Relaxed structures: P63mc MgTe(11-20) on P4mm PbTiO3(100)

1 cell of MgTe(11-20) on 4 of PbTiO3(100), with [0001] along [010]; the film is strained by +4.8% and +4.8% in the plane and −3.8% along its normal. The learned potential PET-MAD placed the film on the substrate, for up to three pairs of terminations. DFT then relaxed up to 6 Å on each side of the interface, with the rest of the substrate held and the rest of the film rigid, and the same atoms of each slab alone.

The interface (16 Mg, 60 O, 20 Pb, 16 Te and 20 Ti atoms), relaxed in r2SCAN+rVV10:
132
Lattice="7.7907 0 0 0 8.2659 0 0 0 48" pbc="T T F"
O 1.945 2.581 6.703
O 5.841 2.581 6.703
Pb 0.01 3.959 6.714
Pb 3.905 3.959 6.714
O 1.945 6.714 6.703
O 5.841 6.714 6.703
Pb 0.01 8.092 6.714
Pb 3.905 8.092 6.714
O 1.941 0.439 8.563
O 5.837 0.439 8.563
Ti 1.952 2.214 8.55
Ti 5.847 2.214 8.55
O 3.893 2.579 8.582
O 7.788 2.579 8.582
O 1.941 4.572 8.563
O 5.837 4.572 8.563
Ti 1.952 6.347 8.55
Ti 5.847 6.347 8.55
O 3.893 6.712 8.582
O 7.788 6.712 8.582
O 1.944 2.558 10.555
O 5.839 2.558 10.555
Pb 0.008 4.118 10.579
Pb 3.903 4.118 10.579
O 1.944 6.691 10.555
O 5.839 6.691 10.555
Pb 0.008 8.251 10.579
Pb 3.903 8.251 10.579
O 1.948 0.443 12.489
O 5.843 0.443 12.489
Ti 1.948 2.231 12.489
Ti 5.843 2.231 12.489
O 0 2.542 12.489
O 3.895 2.542 12.489
O 1.948 4.576 12.489
O 5.843 4.576 12.489
Ti 1.948 6.364 12.489
Ti 5.843 6.364 12.489
O 0 6.676 12.489
O 3.895 6.676 12.489
Pb 0 0.016 14.436
Pb 3.895 0.016 14.436
O 1.948 2.542 14.436
O 5.843 2.542 14.436
Pb 0 4.149 14.436
Pb 3.895 4.149 14.436
O 1.948 6.676 14.436
O 5.843 6.676 14.436
O 1.948 0.443 16.384
O 5.843 0.443 16.384
Ti 1.948 2.231 16.384
Ti 5.843 2.231 16.384
O 0 2.542 16.384
O 3.895 2.542 16.384
O 1.948 4.576 16.384
O 5.843 4.576 16.384
Ti 1.948 6.364 16.384
Ti 5.843 6.364 16.384
O 0 6.676 16.384
O 3.895 6.676 16.384
Pb 0 0.016 18.332
Pb 3.895 0.016 18.332
O 1.948 2.542 18.332
O 5.843 2.542 18.332
Pb 0 4.149 18.332
Pb 3.895 4.149 18.332
O 1.948 6.676 18.332
O 5.843 6.676 18.332
O 3.889 2.547 20.234
O 5.846 4.576 20.189
O 7.784 6.691 20.249
O 1.946 0.453 20.26
Ti 1.956 2.239 20.282
Ti 5.835 2.25 20.287
O 0 2.531 20.295
O 1.931 4.607 20.284
Ti 5.848 6.334 20.253
Ti 1.939 6.371 20.255
O 3.899 6.678 20.325
O 5.834 0.452 20.374
Pb 7.787 0.128 22.171
O 1.993 2.54 22.213
O 5.785 2.629 22.183
O 1.87 6.738 22.242
Pb 3.871 0.092 22.26
Pb 0.029 4.111 22.328
Pb 3.905 4.172 22.27
O 5.93 6.466 22.261
O 5.805 0.334 23.814
O 7.76 2.363 24.026
O 1.912 4.668 24.009
Ti 5.898 2.073 24.107
Ti 1.967 6.418 24.061
Ti 5.839 6.419 24.086
Ti 2.015 2.289 24.212
O 3.943 2.628 24.184
O 3.863 6.662 24.217
O 1.908 0.493 24.367
O 5.741 4.67 24.427
O 7.769 6.854 24.495
Mg 0.344 0.258 25.693
Mg 4.365 3.949 25.809
Te 5.91 1.655 26.819
Te 1.86 3.011 26.805
Te 5.25 5.447 28.062
Te 1.393 7.515 28.102
Mg 0.263 4.925 28.18
Mg 4.181 8.07 28.168
Mg 0.159 0.913 30.21
Mg 4.051 3.825 30.215
Te 5.064 1.141 30.455
Te 1.173 3.586 30.458
Mg 0.059 5.14 32.517
Te 4.971 5.184 32.519
Te 1.077 7.817 32.518
Mg 3.957 7.861 32.519
Mg 0.059 1.007 34.708
Te 4.971 1.051 34.709
Te 1.077 3.684 34.709
Mg 3.957 3.728 34.709
Mg 0.059 5.14 36.898
Te 4.971 5.184 36.899
Te 1.077 7.817 36.899
Mg 3.957 7.861 36.9
Te 4.947 1.052 39.119
Te 1.052 3.687 39.121
Mg 0.056 0.984 39.159
Mg 3.951 3.756 39.161
Mg 7.506 5.584 40.692
Mg 3.609 7.423 40.695
Te 4.901 5.119 41.386
Te 1.004 7.886 41.386

The strained slab of P63mc MgTe(11-20) alone (16 Mg and 16 Te atoms), relaxed in r2SCAN+rVV10:
32
Lattice="7.7907 0 0 0 8.2659 0 0 0 28.8" pbc="T T F"
Te 4.798 1.014 6.63
Te 0.899 3.774 6.629
Mg 7.399 1.476 7.338
Mg 3.501 3.312 7.334
Mg 7.739 5.144 8.848
Mg 3.846 7.909 8.848
Te 4.842 5.208 8.908
Te 0.949 7.842 8.905
Mg 7.756 1.018 11.143
Te 4.875 1.08 11.101
Te 0.979 3.702 11.098
Mg 3.86 3.764 11.143
Te 4.905 5.207 13.304
Mg 7.783 5.162 13.302
Te 1.011 7.84 13.304
Mg 3.891 7.884 13.304
Mg 7.783 1.03 15.493
Te 4.905 1.074 15.494
Te 1.011 3.707 15.494
Mg 3.891 3.751 15.495
Te 4.905 5.207 17.685
Mg 7.783 5.162 17.683
Te 1.011 7.84 17.685
Mg 3.891 7.884 17.685
Mg 7.78 1.006 19.944
Te 4.881 1.075 19.904
Te 0.986 3.709 19.907
Mg 3.885 3.779 19.947
Mg 7.44 5.607 21.477
Mg 3.543 7.446 21.48
Te 4.835 5.142 22.171
Te 0.938 7.909 22.171

The interface (16 Mg, 60 O, 20 Pb, 16 Te and 20 Ti atoms), relaxed in r2SCAN+rVV10:
132
Lattice="7.7907 0 0 0 8.2659 0 0 0 50.4" pbc="T T F"
O 0.003 2.51 7.611
O 3.898 2.51 7.611
O 0.003 6.643 7.611
O 3.898 6.643 7.611
O 1.948 0.468 7.722
O 5.844 0.468 7.722
O 1.948 4.601 7.722
O 5.844 4.601 7.722
Ti 1.945 2.236 7.8
Ti 5.841 2.236 7.8
Ti 1.945 6.369 7.8
Ti 5.841 6.369 7.8
Pb 0 0.076 9.465
Pb 3.895 0.076 9.465
Pb 0 4.209 9.465
Pb 3.895 4.209 9.465
O 1.948 2.512 9.61
O 5.843 2.512 9.61
O 1.948 6.645 9.61
O 5.843 6.645 9.61
O 1.946 0.462 11.575
O 5.841 0.462 11.575
Ti 1.941 2.227 11.595
Ti 5.837 2.227 11.595
O 0.001 2.549 11.572
O 3.896 2.549 11.572
O 1.946 4.594 11.575
O 5.841 4.594 11.575
Ti 1.941 6.36 11.595
Ti 5.837 6.36 11.595
O 0.001 6.682 11.572
O 3.896 6.682 11.572
Pb 0 0.016 13.509
Pb 3.895 0.016 13.509
O 1.948 2.542 13.509
O 5.843 2.542 13.509
Pb 0 4.149 13.509
Pb 3.895 4.149 13.509
O 1.948 6.676 13.509
O 5.843 6.676 13.509
O 1.948 0.443 15.456
O 5.843 0.443 15.456
Ti 1.948 2.231 15.456
Ti 5.843 2.231 15.456
O 0 2.542 15.456
O 3.895 2.542 15.456
O 1.948 4.576 15.456
O 5.843 4.576 15.456
Ti 1.948 6.364 15.456
Ti 5.843 6.364 15.456
O 0 6.676 15.456
O 3.895 6.676 15.456
Pb 0 0.016 17.404
Pb 3.895 0.016 17.404
O 1.948 2.542 17.404
O 5.843 2.542 17.404
Pb 0 4.149 17.404
Pb 3.895 4.149 17.404
O 1.948 6.676 17.404
O 5.843 6.676 17.404
O 1.948 0.443 19.352
O 5.843 0.443 19.352
Ti 1.948 2.231 19.352
Ti 5.843 2.231 19.352
O 0 2.542 19.352
O 3.895 2.542 19.352
O 1.948 4.576 19.352
O 5.843 4.576 19.352
Ti 1.948 6.364 19.352
Ti 5.843 6.364 19.352
O 0 6.676 19.352
O 3.895 6.676 19.352
Pb 3.932 0.046 21.273
Pb 7.745 0.044 21.275
O 1.976 2.526 21.271
O 5.843 2.522 21.281
Pb 3.909 4.093 21.291
Pb 7.777 4.114 21.266
O 1.888 6.698 21.311
O 5.879 6.725 21.291
O 0.007 2.499 23.142
O 3.932 2.507 23.211
O 1.94 4.648 23.188
O 5.897 4.587 23.224
Ti 1.947 6.439 23.209
O 3.87 6.713 23.207
O 5.833 0.449 23.262
Ti 1.947 2.127 23.257
Ti 5.864 2.208 23.33
Ti 5.83 6.387 23.276
O 2.009 0.336 23.356
O 0.015 6.703 23.442
Pb 0.123 4.127 24.91
O 1.953 2.624 25
Pb 3.804 4.162 24.978
O 5.666 6.756 25.091
Pb 3.809 8.194 25.162
O 5.95 2.592 25.267
O 2.109 6.554 25.409
Pb 7.639 7.866 25.508
Mg 5.924 2.959 27.223
Mg 2.094 5.954 27.318
Te 7.178 5.589 27.798
Te 3.351 3.534 28
Te 6.998 1.571 29.434
Te 3.114 7.453 29.482
Mg 2.036 1.78 29.676
Mg 5.944 7.211 29.689
Mg 5.903 3.07 31.678
Mg 2.03 5.885 31.679
Te 6.94 5.743 31.844
Te 3.031 3.207 31.876
Mg 1.958 1.697 33.954
Te 6.869 1.653 33.954
Mg 5.85 7.242 33.953
Te 2.972 7.286 33.954
Mg 5.85 3.109 36.143
Te 2.972 3.153 36.145
Mg 1.958 5.83 36.145
Te 6.869 5.786 36.145
Mg 1.958 1.697 38.335
Te 6.869 1.653 38.335
Mg 5.85 7.242 38.334
Te 2.972 7.286 38.335
Mg 5.847 3.085 40.595
Te 2.948 3.154 40.555
Te 6.844 5.788 40.557
Mg 1.952 5.858 40.597
Mg 1.61 1.259 42.131
Mg 5.507 7.686 42.127
Te 6.796 1.722 42.821
Te 2.902 7.221 42.822
